Relaxed structures from a DFT study of a free-standing 0.65 nm diameter [100] nanowire of Al3Ti (I4/mmm); D022 structure, 8 atoms per repeat

They can include metastable forms, forms that only their symmetry keeps from distorting, and reference structures, such as a clean host or a free molecule. Many lattices were held, and may come from another functional.

A wire (6 Al and 2 Ti atoms), relaxed in PBEsol:
8
Lattice="3.8223 0 0 0 16.9 0 0 -8.45 14.6358" pbc="T F F"
Al 0 4.553 5.145
Al 1.911 2.494 5.205
Ti 0 2.576 7.05
Al 1.911 4.506 7.018
Ti 0 6.35 7.156
Al 1.911 2.519 8.916
Al 1.911 6.357 8.994
Al 0 4.444 9.059

A wire (6 Al and 2 Ti atoms), relaxed in r2SCAN:
8
Lattice="3.8223 0 0 0 16.9 0 0 -8.45 14.6358" pbc="T F F"
Al 1.911 2.549 5.184
Al 0 4.535 5.156
Al 1.911 4.499 7.019
Ti 0 2.525 7.055
Ti 0 6.377 7.143
Al 1.911 2.55 8.95
Al 0 4.443 9.04
Al 1.911 6.323 8.997

A wire (6 Al and 2 Ti atoms, net moment 1.7 μB), relaxed in r2SCAN:
8
Lattice="3.8223 0 0 0 16.9 0 0 -8.45 14.6358" pbc="T F F"
Al 0 4.491 5.113
Al 1.911 2.537 5.177
Ti 0 2.51 7.046
Al 1.911 4.52 6.997
Ti 0 6.421 7.163
Al 1.911 2.602 8.945
Al 1.911 6.299 9.041
Al 0 4.421 9.062
